Relaxed structures from a DFT study of the reaction SiH2(g) → SiH2* (addition to dangling bonds; the Si atom bridges the two sites) at two bonded surface atoms (bare Si and bare Si) on otherwise H-covered Si(110)

They can include metastable forms and reference structures, such as a clean host or a free molecule. Learned potentials proposed many of the starting structures, and made any amorphous part.

A slab (H22Si60), relaxed in r2SCAN+rVV10 with the first 24 atoms held:
82
Lattice="11.5311 0 0 0 10.8716 0 0 0 25" pbc="T T F"
H 0 0.499 6
H 3.844 0.499 6
H 7.687 0.499 6
H 1.922 3.578 6
H 5.766 3.578 6
H 9.609 3.578 6
H 0 5.934 6
H 3.844 5.934 6
H 7.687 5.934 6
H 1.922 9.014 6
H 5.766 9.014 6
H 9.609 9.014 6
Si 0 1.359 7.217
Si 3.844 1.359 7.217
Si 7.687 1.359 7.217
Si 1.922 2.718 7.217
Si 5.766 2.718 7.217
Si 9.609 2.718 7.217
Si 0 6.795 7.217
Si 3.844 6.795 7.217
Si 7.687 6.795 7.217
Si 1.922 8.154 7.217
Si 5.766 8.154 7.217
Si 9.609 8.154 7.217
Si 3.842 0.003 9.137
Si 11.53 -0.001 9.129
Si 1.924 4.071 9.13
Si 5.766 4.084 9.128
Si 9.614 4.079 9.13
Si 0.009 5.436 9.132
Si 3.839 5.435 9.129
Si 7.69 5.435 9.13
Si 1.921 9.516 9.131
Si 5.76 9.514 9.129
Si 9.608 9.513 9.128
Si 7.684 10.868 9.123
Si 7.689 1.356 11.039
Si 1.926 2.714 11.049
Si 5.757 2.707 11.044
Si 9.613 2.712 11.043
Si 3.832 6.802 11.041
Si 7.68 6.795 11.048
Si 9.613 8.14 11.037
Si 5.756 8.152 11.046
Si 3.842 1.343 11.077
Si 0.005 1.353 11.05
Si 0.008 6.796 11.052
Si 1.926 8.177 11.062
Si 7.712 10.818 12.919
Si 0.012 0.001 12.976
Si 1.906 4.061 12.972
Si 5.737 4.123 12.966
Si 9.601 4.072 12.959
Si 7.692 5.437 12.971
Si 11.528 5.432 12.968
Si 3.804 5.451 12.961
Si 1.955 9.539 12.997
Si 5.768 9.502 12.971
Si 9.644 9.487 12.956
Si 3.894 0.05 13.052
Si 5.562 2.345 14.454
Si 7.64 1.335 14.81
Si 11.512 1.383 14.877
Si 1.952 2.673 14.861
Si 9.562 2.699 14.86
Si 0.008 6.798 14.879
Si 3.844 6.806 14.88
Si 7.691 6.799 14.881
Si 5.771 8.141 14.885
Si 9.617 8.138 14.879
Si 1.924 8.153 14.895
Si 3.757 1.165 15.187
H 7.561 0.478 16.03
H 11.504 0.502 16.085
H 1.899 3.567 16.061
H 9.524 3.56 16.081
H 0.011 5.924 16.092
H 3.855 5.906 16.075
H 7.69 5.911 16.084
H 1.908 9.004 16.122
H 5.777 9.01 16.098
H 9.611 9.026 16.081
